Relaxed structures: CaFCl

Films of CaFCl with (11-20) faces were cut to different thicknesses. Each has the bulk's composition, and bare surfaces. Indices refer to the conventional cell of the ordered crystal (P63/mmc). The in-plane lattice was held at the bulk's, and all atoms relaxed.

CaFCl (P63/mmc), relaxed in r2SCAN+rVV10:
{"group": "P6_3/mmc", "cell": {"a": 3.879, "c": 8.173}, "sites": [["Ca", "2d", "1/3", "2/3", 0.75], ["Cl", "2a", 0, 0, 0], ["F", "2c", "1/3", "2/3", 0.25]]}

The (11-20) surface of CaFCl (P63/mmc), 3.9 Å film, relaxed in r2SCAN:
12
Lattice="8.2597 0 0 0 6.742 0 0 0 14.963" pbc="T T F"
F 6.195 0.41 6.241
F 2.065 6.332 6.241
Cl 0 3.371 6.385
Cl 4.13 3.371 6.385
Ca 2.065 1.527 7.127
Ca 6.195 5.215 7.127
Ca 6.195 1.844 7.836
Ca 2.065 4.898 7.836
Cl 0 0 8.578
Cl 4.13 0 8.578
F 2.065 2.961 8.722
F 6.195 3.781 8.722

The (11-20) surface of CaFCl (P63/mmc), 3.9 Å film, relaxed in r2SCAN+rVV10:
12
Lattice="8.1733 0 0 0 6.7188 0 0 0 14.963" pbc="T T F"
F 6.13 0.44 6.241
F 2.043 6.279 6.241
Cl 0 3.359 6.382
Cl 4.087 3.359 6.382
Ca 2.043 1.503 7.11
Ca 6.13 5.216 7.11
Ca 6.13 1.856 7.853
Ca 2.043 4.863 7.853
Cl 0 0 8.581
Cl 4.087 0 8.581
F 2.043 2.919 8.722
F 6.13 3.799 8.722

The (11-20) surface of CaFCl (P63/mmc), 5.9 Å film, relaxed in r2SCAN:
18
Lattice="8.2597 0 0 0 6.742 0 0 0 16.9261" pbc="T T F"
Cl 0 3.371 6.302
Cl 4.13 3.371 6.302
F 6.195 0.655 6.495
F 2.065 6.087 6.495
Ca 2.065 1.46 6.598
Ca 6.195 5.282 6.598
Cl 0 0 8.463
Cl 4.13 0 8.463
Ca 6.195 1.878 8.463
F 2.065 2.564 8.463
F 6.195 4.178 8.463
Ca 2.065 4.864 8.463
Ca 2.065 1.46 10.328
Ca 6.195 5.282 10.328
F 6.195 0.655 10.431
F 2.065 6.087 10.431
Cl 0 3.371 10.624
Cl 4.13 3.371 10.624

The (11-20) surface of CaFCl (P63/mmc), 5.9 Å film, relaxed in r2SCAN+rVV10:
18
Lattice="8.1733 0 0 0 6.7188 0 0 0 16.9261" pbc="T T F"
Cl 0 3.359 6.344
Cl 4.087 3.359 6.344
F 6.13 0.693 6.489
F 2.043 6.026 6.489
Ca 2.043 1.419 6.605
Ca 6.13 5.3 6.605
Cl 0 0 8.463
Cl 4.087 0 8.463
Ca 6.13 1.916 8.463
F 2.043 2.515 8.463
F 6.13 4.204 8.463
Ca 2.043 4.803 8.463
Ca 2.043 1.419 10.321
Ca 6.13 5.3 10.321
F 6.13 0.693 10.437
F 2.043 6.026 10.437
Cl 0 3.359 10.582
Cl 4.087 3.359 10.582

The (11-20) surface of CaFCl (P63/mmc), 7.9 Å film, relaxed in r2SCAN:
24
Lattice="8.2597 0 0 0 6.742 0 0 0 18.8891" pbc="T T F"
F 6.195 0.757 6.327
F 2.065 5.985 6.327
Cl 0 3.371 6.501
Cl 4.13 3.371 6.501
Ca 2.065 1.307 6.812
Ca 6.195 5.435 6.812
Ca 6.195 2.044 8.16
Ca 2.065 4.698 8.16
Cl 0 0 8.349
Cl 4.13 0 8.349
F 2.065 2.413 8.678
F 6.195 4.329 8.678
F 6.195 0.958 10.212
F 2.065 5.784 10.212
Cl 0 3.371 10.54
Cl 4.13 3.371 10.54
Ca 2.065 1.327 10.73
Ca 6.195 5.415 10.73
Ca 6.195 2.064 12.077
Ca 2.065 4.678 12.077
Cl 0 0 12.388
Cl 4.13 0 12.388
F 2.065 2.614 12.563
F 6.195 4.128 12.563

The (11-20) surface of CaFCl (P63/mmc), 7.9 Å film, relaxed in PBE:
24
Lattice="8.4137 0 0 0 6.8002 0 0 0 18.8891" pbc="T T F"
F 6.31 0.717 6.28
F 2.103 6.083 6.28
Cl 0 3.4 6.464
Cl 4.207 3.4 6.464
Ca 2.103 1.346 6.809
Ca 6.31 5.454 6.809
Ca 6.31 2.019 8.107
Ca 2.103 4.781 8.107
Cl 0 0 8.295
Cl 4.207 0 8.295
F 2.103 2.469 8.688
F 6.31 4.331 8.688
F 6.31 0.931 10.201
F 2.103 5.869 10.201
Cl 0 3.4 10.594
Cl 4.207 3.4 10.594
Ca 2.103 1.381 10.782
Ca 6.31 5.419 10.782
Ca 6.31 2.054 12.08
Ca 2.103 4.746 12.08
Cl 0 0 12.425
Cl 4.207 0 12.425
F 2.103 2.683 12.61
F 6.31 4.117 12.61

The (11-20) surface of CaFCl (P63/mmc), 7.9 Å film, relaxed in r2SCAN+rVV10:
24
Lattice="8.1733 0 0 0 6.7188 0 0 0 18.8891" pbc="T T F"
F 6.13 0.771 6.333
F 2.043 5.948 6.333
Cl 0 3.359 6.509
Cl 4.087 3.359 6.509
Ca 2.043 1.294 6.808
Ca 6.13 5.425 6.808
Ca 6.13 2.052 8.175
Ca 2.043 4.667 8.175
Cl 0 0 8.37
Cl 4.087 0 8.37
F 2.043 2.392 8.673
F 6.13 4.327 8.673
F 6.13 0.968 10.216
F 2.043 5.751 10.216
Cl 0 3.359 10.52
Cl 4.087 3.359 10.52
Ca 2.043 1.308 10.714
Ca 6.13 5.411 10.714
Ca 6.13 2.066 12.081
Ca 2.043 4.653 12.081
Cl 0 0 12.38
Cl 4.087 0 12.38
F 2.043 2.589 12.556
F 6.13 4.13 12.556

The (11-20) surface of CaFCl (P63/mmc), 9.8 Å film, relaxed in r2SCAN:
30
Lattice="8.2597 0 0 0 6.742 0 0 0 20.8522" pbc="T T F"
Cl 0 3.371 6.409
Cl 4.13 3.371 6.409
F 6.195 0.752 6.463
F 2.065 5.99 6.463
Ca 2.065 1.349 6.668
Ca 6.195 5.393 6.668
Ca 6.195 2.067 8.35
Ca 2.065 4.676 8.35
Cl 0 0 8.485
Cl 4.13 0 8.485
F 2.065 2.396 8.52
F 6.195 4.346 8.52
F 6.195 1.047 10.426
Ca 2.065 1.227 10.426
Cl 0 3.371 10.426
Cl 4.13 3.371 10.426
Ca 6.195 5.515 10.426
F 2.065 5.695 10.426
F 2.065 2.396 12.332
F 6.195 4.346 12.332
Cl 0 0 12.368
Cl 4.13 0 12.368
Ca 6.195 2.067 12.502
Ca 2.065 4.676 12.502
Ca 2.065 1.349 14.184
Ca 6.195 5.393 14.184
F 6.195 0.752 14.389
Cl 0 3.371 14.443
Cl 4.13 3.371 14.443
F 2.065 5.99 14.389

The (11-20) surface of CaFCl (P63/mmc), 9.8 Å film, relaxed in PBE:
30
Lattice="8.4137 0 0 0 6.8002 0 0 0 20.8522" pbc="T T F"
Cl 0 3.4 6.295
Cl 4.207 3.4 6.295
F 6.31 0.685 6.432
F 2.103 6.115 6.432
Ca 2.103 1.427 6.613
Ca 6.31 5.373 6.613
Ca 6.31 2.014 8.322
Ca 2.103 4.787 8.322
Cl 0 0 8.47
Cl 4.207 0 8.47
F 2.103 2.471 8.485
F 6.31 4.329 8.485
F 6.31 1.012 10.426
Ca 2.103 1.298 10.426
Cl 0 3.4 10.426
Cl 4.207 3.4 10.426
Ca 6.31 5.503 10.426
F 2.103 5.788 10.426
Cl 0 0 12.382
Cl 4.207 0 12.382
F 2.103 2.471 12.367
F 6.31 4.329 12.367
Ca 6.31 2.014 12.53
Ca 2.103 4.787 12.53
Ca 2.103 1.427 14.239
Ca 6.31 5.373 14.239
F 6.31 0.685 14.42
F 2.103 6.115 14.42
Cl 0 3.4 14.557
Cl 4.207 3.4 14.557

The (11-20) surface of CaFCl (P63/mmc), 9.8 Å film, relaxed in r2SCAN+rVV10:
30
Lattice="8.1733 0 0 0 6.7188 0 0 0 20.8522" pbc="T T F"
Cl 0 3.359 6.438
Cl 4.087 3.359 6.438
F 6.13 0.771 6.463
F 2.043 5.948 6.463
Ca 2.043 1.327 6.679
Ca 6.13 5.392 6.679
Ca 6.13 2.077 8.358
Ca 2.043 4.641 8.358
Cl 0 0 8.492
Cl 4.087 0 8.492
F 2.043 2.373 8.529
F 6.13 4.346 8.529
F 6.13 1.057 10.426
Ca 2.043 1.208 10.426
Cl 0 3.359 10.426
Cl 4.087 3.359 10.426
Ca 6.13 5.511 10.426
F 2.043 5.662 10.426
F 2.043 2.373 12.323
F 6.13 4.346 12.323
Cl 0 0 12.36
Cl 4.087 0 12.36
Ca 6.13 2.077 12.494
Ca 2.043 4.641 12.494
Ca 2.043 1.327 14.173
Ca 6.13 5.392 14.173
F 6.13 0.771 14.389
Cl 0 3.359 14.414
Cl 4.087 3.359 14.414
F 2.043 5.948 14.389
